Relaxed surfaces of PtGe2 (Fm-3m)

Miller indices refer to the conventional cell with roughly a = 6.0 Å. A slab's termination, or an adsorbate's site, needn't be the most stable one. Unless it was free, the lattice is the bulk crystal's, which may come from another functional.

A (111) slab (8 Ge and 4 Pt atoms), relaxed in r2SCAN:
12
Lattice="4.2542 0 0 -2.1271 3.6842 0 0 0 26.3773" pbc="T T F"
Ge 2.127 1.228 7.188
Pt 0 0 8.063
Ge 0 2.456 8.807
Ge 0 0 10.612
Pt 0 2.456 11.417
Ge 2.127 1.228 12.338
Ge 0 2.456 14.039
Pt 2.127 1.228 14.96
Ge 0 0 15.765
Ge 2.127 1.228 17.57
Pt 0 0 18.314
Ge 0 2.456 19.19

A (110) slab (28 Ge and 14 Pt atoms), relaxed in r2SCAN:
42
Lattice="4.2542 0 0 0 12.0326 0 0 0 29.1095" pbc="T T F"
Ge 2.127 4.621 7.299
Ge 2.127 7.433 7.297
Pt 0 6.032 7.479
Ge 0 1.373 9.112
Ge 0 10.669 9.117
Pt 2.127 2.945 9.296
Ge 0 4.397 9.336
Ge 0 7.658 9.343
Pt 2.127 9.101 9.303
Ge 2.127 1.466 11.324
Ge 2.127 10.567 11.343
Ge 2.127 4.51 11.366
Pt 0 6.025 11.371
Ge 2.127 7.53 11.38
Pt 0 12.029 11.447
Ge 0 1.514 13.502
Pt 2.127 2.987 13.457
Ge 0 4.501 13.49
Ge 0 7.523 13.507
Pt 2.127 9.048 13.483
Ge 0 10.532 13.518
Ge 2.127 1.494 15.608
Ge 2.127 4.508 15.591
Pt 0 5.992 15.627
Ge 2.127 7.518 15.602
Ge 2.127 10.54 15.62
Pt 0 0.022 15.653
Pt 2.127 3.012 17.662
Ge 0 7.51 17.73
Pt 2.127 9.016 17.739
Ge 0 10.531 17.744
Ge 0 1.542 17.785
Ge 0 4.474 17.766
Pt 0 0.064 19.814
Pt 0 5.94 19.806
Ge 2.127 7.383 19.766
Ge 2.127 10.643 19.773
Ge 2.127 1.635 19.997
Ge 2.127 4.372 19.992
Pt 2.127 9.009 21.631
Ge 0 7.608 21.813
Ge 0 10.42 21.81

A (331) slab (20 Ge and 10 Pt atoms), relaxed in r2SCAN:
30
Lattice="4.2542 0 0 2.1271 9.2717 0 0 0 27.3322" pbc="T T F"
Ge 2.121 1.381 7.296
Pt 4.25 0.015 7.738
Ge 4.255 7.779 7.764
Ge 4.25 4.983 8.33
Pt 2.124 3.458 8.853
Ge 4.253 2.055 9.191
Ge 2.127 8.238 9.939
Pt 4.254 6.824 10.313
Ge 2.127 5.359 10.504
Ge 2.128 2.449 11.226
Pt 4.255 0.978 11.579
Ge 4.255 8.794 11.979
Ge 4.253 5.844 12.659
Pt 2.127 4.385 12.943
Ge 4.255 2.917 13.326
Ge 4.253 0.011 14.006
Pt 4.254 7.815 14.389
Ge 2.128 6.356 14.673
Ge 2.126 3.405 15.353
Pt 4.253 1.95 15.753
Ge 2.126 0.479 16.106
Ge 4.254 6.841 16.829
Pt 2.127 5.376 17.02
Ge 4.254 3.962 17.393
Ge 4.255 0.873 18.141
Pt 4.257 8.741 18.479
Ge 2.131 7.216 19.002
Pt 4.258 2.913 19.594
Ge 2.127 4.42 19.568
Ge 2.133 1.547 20.037

A (211) slab (40 Ge and 20 Pt atoms), relaxed in r2SCAN:
60
Lattice="8.5083 0 0 0 10.4205 0 0 0 26.5007" pbc="T T F"
Ge 0 7.448 7.322
Ge 4.254 7.675 7.359
Pt 0 9.838 7.713
Ge 2.375 9.474 8.299
Ge 6.133 9.474 8.299
Ge 2.13 4.156 8.384
Ge 6.379 4.156 8.384
Pt 2.164 6.691 8.466
Pt 6.344 6.691 8.466
Ge 4.254 0.733 9.394
Pt 4.254 3.286 9.589
Pt 0 3.396 9.633
Ge 4.254 5.841 9.595
Ge 0 5.925 9.6
Ge 0 0.82 9.669
Ge 2.135 7.802 10.74
Ge 6.373 7.802 10.74
Ge 2.138 2.514 10.818
Ge 6.37 2.514 10.818
Pt 2.163 10.366 10.902
Pt 6.345 10.366 10.902
Pt 4.254 6.917 11.938
Ge 0 4.293 12.023
Ge 4.254 4.27 11.992
Pt 0 6.929 11.969
Ge 0 9.544 12.062
Ge 4.254 9.531 12.092
Ge 2.134 6.094 13.2
Ge 6.375 6.094 13.2
Ge 2.134 0.853 13.301
Ge 6.375 0.853 13.301
Pt 2.125 3.474 13.25
Pt 6.384 3.474 13.25
Ge 0 7.824 14.439
Ge 4.254 7.836 14.409
Pt 0 0.018 14.532
Ge 0 2.654 14.478
Ge 4.254 2.677 14.508
Pt 4.254 0.03 14.563
Pt 2.163 7.002 15.599
Pt 6.345 7.002 15.599
Ge 2.138 4.433 15.683
Ge 6.37 4.433 15.683
Ge 2.135 9.565 15.761
Ge 6.373 9.565 15.761
Ge 0 6.127 16.832
Ge 0 1.022 16.901
Ge 4.254 1.106 16.905
Pt 0 3.551 16.867
Pt 4.254 3.661 16.912
Ge 4.254 6.214 17.107
Pt 2.164 0.256 18.035
Pt 6.344 0.256 18.035
Ge 2.13 2.791 18.117
Ge 6.379 2.791 18.117
Ge 2.375 7.894 18.202
Ge 6.133 7.894 18.202
Pt 0 7.529 18.787
Ge 4.254 9.692 19.142
Ge 0 9.92 19.179
